Relaxed point defects in Hf3TiO8 (P-1)

Each is one defect in a periodic cell, named by the atoms that it adds and removes. Nearby atoms may have rearranged, and its site needn't be the most stable one. Unless it was free, the lattice is the bulk crystal's, which may come from another functional.

One interstitial O atom (Hf24O65Ti8), relaxed in r2SCAN with the lattice free:
97
Lattice="1.7007 -10.3998 -0.0204 -9.2224 -5.2517 0.0044 -23.3362 -10.392 -10.2031" pbc="T T T"
Hf -27.534 -22.342 -9.994
Hf -23.337 -17.131 -9.972
Hf -24.211 -11.918 -10.006
Hf -28.42 -17.13 -9.946
O -28.173 -24.299 -9.505
O -29.133 -19.059 -9.344
O -24.088 -19.03 -9.337
O -24.96 -13.82 -9.35
O -26.46 -20.714 -8.96
O -21.447 -20.726 -9.024
O -27.337 -15.511 -8.944
O -22.268 -15.511 -8.949
O -25.983 -23.275 -8.805
O -26.844 -18.073 -8.812
O -21.778 -18.075 -8.828
O -22.65 -12.888 -8.836
O -23.763 -21.645 -8.504
O -24.622 -16.452 -8.491
O -20.495 -11.212 -8.451
O -19.556 -16.486 -8.438
Hf -22.906 -19.75 -7.86
Hf -23.823 -14.57 -7.866
Hf -18.772 -14.538 -7.849
Hf -19.643 -9.326 -7.843
Ti -21.103 -16.671 -7.379
Ti -16.044 -16.63 -7.444
Ti -22.023 -11.647 -7.375
Ti -16.925 -11.471 -7.411
O -19.968 -19.4 -7.189
O -20.511 -14.889 -6.799
O -15.411 -14.876 -6.754
O -16.285 -9.677 -6.75
O -21.826 -21.033 -6.398
O -22.436 -18.388 -6.351
O -17.664 -15.802 -6.364
O -23.231 -13.186 -6.404
O -18.22 -13.22 -6.359
O -18.489 -10.63 -6.376
O -19.422 -20.472 -6.34
O -17.432 -18.44 -6.327
O -22.746 -15.797 -6.343
O -15.082 -17.446 -6.066
O -20.912 -12.377 -6.068
O -15.926 -12.241 -6.04
O -20.197 -17.28 -5.86
Hf -16.675 -14.147 -5.298
Hf -17.541 -8.944 -5.297
Hf -12.501 -8.932 -5.284
Hf -11.666 -14.02 -5.245
Hf -18.366 -17.106 -4.872
Hf -13.354 -17.084 -4.914
Hf -19.217 -11.943 -4.895
Hf -14.206 -11.889 -4.892
O -15.79 -8.591 -4.168
O -14.963 -13.792 -4.14
O -9.945 -13.71 -4.104
O -10.77 -8.595 -4.141
O -13.494 -7.619 -3.861
O -12.368 -15.423 -3.849
O -12.683 -12.851 -3.787
O -7.603 -12.831 -3.818
O -13.196 -10.245 -3.804
O -8.153 -10.218 -3.828
O -8.464 -7.619 -3.832
O -9.017 -5.02 -3.844
O -11.256 -5.918 -3.462
O -14.583 -16.357 -3.444
O -15.443 -11.152 -3.438
O -10.374 -11.132 -3.365
Ti -13.953 -14.561 -2.77
Ti -8.911 -14.544 -2.783
Ti -14.818 -9.372 -2.776
Ti -9.786 -9.371 -2.755
Hf -11.254 -16.7 -2.367
Hf -12.115 -11.506 -2.302
Hf -7.062 -11.488 -2.339
Hf -7.922 -6.289 -2.347
O -10.438 -14.813 -1.709
O -11.313 -9.605 -1.679
O -6.256 -9.581 -1.709
O -7.132 -4.37 -1.747
O -8.224 -13.191 -1.362
O -9.087 -7.993 -1.359
O -4.889 -2.746 -1.397
O -3.564 -10.515 -1.251
O -4.053 -7.952 -1.344
O -9.461 -5.35 -1.265
O -8.596 -10.552 -1.226
O -4.437 -5.321 -1.218
O -5.945 -12.193 -0.822
O -6.801 -7.008 -0.832
O -1.746 -6.992 -0.828
O -2.617 -1.777 -0.839
Hf -6.659 -14.139 -0.222
Hf -7.526 -8.939 -0.215
Hf -2.484 -8.896 -0.211
Hf -3.369 -3.693 -0.2
